Relaxed structures: ZnS2C2O6F6

Sheets with different numbers of (0001) layers were taken from layered ZnS2C2O6F6, stacked as in the bulk. Each sheet stands free in vacuum, and its atoms and in-plane lattice relaxed.

ZnS2C2O6F6 (R-3), relaxed in HSE06+D3 (VASP):
{"group": "R-3", "cell": {"a": 4.961, "c": 31.023}, "sites": [["C", "6c", 0, 0, 0.2227], ["F", "18f", 0.0243, 0.7602, 0.2083], ["O", "18f", 0.0343, 0.6269, 0.3736], ["S", "6c", 0, 0, 0.2818], ["Zn", "3a", 0, 0, 0]]}

ZnS2C2O6F6 (R-3), relaxed in rVV10 (our DFT code):
{"group": "R-3", "cell": {"a": 4.932, "c": 31.188}, "sites": [["C", "6c", 0, 0, 0.2211], ["F", "18f", 0.0229, 0.2687, 0.2067], ["O", "18f", 0.0242, 0.302, 0.7074], ["S", "6c", 0, 0, 0.2813], ["Zn", "3a", 0, 0, 0]]}

A sheet of ZnS2C2O6F6 (R-3), 1 layer, relaxed in HSE06+D3 (VASP):
17
Lattice="4.9572 0 0 -2.4786 4.2931 0 0 0 20.8973" pbc="T T F"
F -0.702 1.824 6.554
F 1.25 2.773 6.554
F -0.548 3.989 6.554
C 0 2.862 7.002
S 0 2.862 8.842
O 0.544 1.577 9.193
O -1.385 3.033 9.193
O 0.841 3.975 9.193
Zn 0 0 10.449
O 1.638 0.318 11.704
O 3.863 1.26 11.704
O 1.935 2.716 11.704
S 2.479 1.431 12.056
C 2.479 1.431 13.895
F 3.027 0.304 14.343
F 1.228 1.52 14.343
F 3.181 2.469 14.343

A sheet of ZnS2C2O6F6 (R-3), 1 layer, relaxed in rVV10 (our DFT code):
17
Lattice="4.9394 0 0 -2.4697 4.2776 0 0 0 20.8973" pbc="T T F"
F -0.682 1.779 6.497
F 1.271 2.798 6.497
F -0.588 3.979 6.497
C 0 2.852 6.947
S 0 2.852 8.826
O 0.623 1.561 9.18
O -1.43 2.957 9.18
O 0.806 4.037 9.18
Zn 0 0 10.449
O 1.663 0.241 11.717
O 3.899 1.32 11.717
O 1.846 2.717 11.717
S 2.47 1.426 12.071
C 2.47 1.426 13.95
F 3.058 0.298 14.4
F 1.199 1.48 14.4
F 3.152 2.499 14.4

A sheet of ZnS2C2O6F6 (R-3), 1 layer, relaxed in r2SCAN+D3(BJ) (our DFT code):
17
Lattice="4.9069 0 0 -2.4534 4.2495 0 0 0 20.8973" pbc="T T F"
F -0.677 1.78 6.567
F 1.251 2.773 6.567
F -0.574 3.946 6.567
C 0 2.833 7.011
S 0 2.833 8.859
O 0.593 1.551 9.21
O -1.407 2.96 9.21
O 0.813 3.987 9.21
Zn 0 0 10.449
O 1.64 0.262 11.687
O 3.86 1.289 11.687
O 1.86 2.698 11.687
S 2.453 1.416 12.038
C 2.453 1.416 13.886
F 3.027 0.303 14.33
F 1.203 1.476 14.33
F 3.131 2.47 14.33

A sheet of ZnS2C2O6F6 (R-3), 2 layers, relaxed in HSE06+D3 (VASP):
34
Lattice="4.9551 0 0 -2.4775 4.2912 0 0 0 31.2943" pbc="T T F"
F -0.693 1.816 6.53
F 1.251 2.783 6.53
F -0.558 3.983 6.53
C 0 2.861 6.978
S 0 2.861 8.817
O 0.545 1.577 9.169
O -1.385 3.031 9.169
O 0.839 3.975 9.169
Zn 0 0 10.423
O 1.637 0.317 11.679
O 3.862 1.259 11.679
O 1.933 2.715 11.679
S 2.478 1.43 12.03
C 2.478 1.43 13.868
F 3.018 0.299 14.315
F 1.228 1.528 14.315
F 3.187 2.464 14.315
F -0.54 1.132 16.979
F 1.768 3.258 16.979
F -1.227 4.193 16.979
C 0 0 17.426
S 0 0 19.264
O 3.571 0.171 19.616
O 0.84 1.114 19.616
O 3.022 3.007 19.616
Zn 2.478 1.43 20.871
O -0.839 1.747 22.126
O 1.385 2.691 22.126
O -0.545 4.145 22.126
S 0 2.861 22.477
C 0 2.861 24.317
F 0.558 1.738 24.764
F -1.251 2.939 24.764
F 0.693 3.905 24.764

A sheet of ZnS2C2O6F6 (R-3), 2 layers, relaxed in rVV10 (our DFT code):
34
Lattice="4.9349 0 0 -2.4675 4.2738 0 0 0 31.2943" pbc="T T F"
F -0.69 1.781 6.472
F 1.27 2.786 6.472
F -0.58 3.981 6.472
C 0 2.849 6.923
S 0 2.849 8.802
O 0.624 1.559 9.156
O -1.43 2.954 9.156
O 0.805 4.035 9.156
Zn 0 0 10.426
O 1.661 0.239 11.697
O 3.897 1.319 11.697
O 1.844 2.716 11.697
S 2.467 1.425 12.051
C 2.467 1.425 13.929
F 3.022 0.28 14.378
F 1.198 1.516 14.378
F 3.182 2.478 14.378
F -0.555 1.145 16.917
F 1.753 3.221 16.917
F -1.198 4.182 16.917
C 0 0 17.365
S 0 0 19.244
O 3.505 0.106 19.597
O 0.806 1.186 19.597
O 3.091 2.983 19.597
Zn 2.467 1.425 20.868
O -0.805 1.663 22.139
O 1.43 2.745 22.139
O -0.624 4.14 22.139
S 0 2.849 22.493
C 0 2.849 24.372
F 0.58 1.718 24.822
F -1.27 2.913 24.822
F 0.69 3.917 24.822

A sheet of ZnS2C2O6F6 (R-3), 2 layers, relaxed in r2SCAN+D3(BJ) (our DFT code):
34
Lattice="4.8996 0 0 -2.4498 4.2432 0 0 0 31.2943" pbc="T T F"
F -0.666 1.768 6.569
F 1.252 2.782 6.569
F -0.585 3.936 6.569
C 0 2.829 7.013
S 0 2.829 8.862
O 0.597 1.549 9.213
O -1.407 2.952 9.213
O 0.81 3.986 9.213
Zn 0 0 10.455
O 1.639 0.258 11.697
O 3.857 1.29 11.697
O 1.854 2.695 11.697
S 2.45 1.414 12.048
C 2.45 1.414 13.897
F 3.011 0.295 14.34
F 1.199 1.488 14.34
F 3.139 2.461 14.34
F -0.561 1.12 16.955
F 1.761 3.197 16.955
F -1.199 4.169 16.955
C 0 0 17.398
S 0 0 19.246
O 3.493 0.124 19.598
O 0.811 1.156 19.598
O 3.045 2.963 19.598
Zn 2.45 1.414 20.84
O -0.81 1.672 22.081
O 1.407 2.706 22.081
O -0.597 4.109 22.081
S 0 2.829 22.433
C 0 2.829 24.281
F 0.585 1.721 24.726
F -1.252 2.876 24.726
F 0.666 3.889 24.726
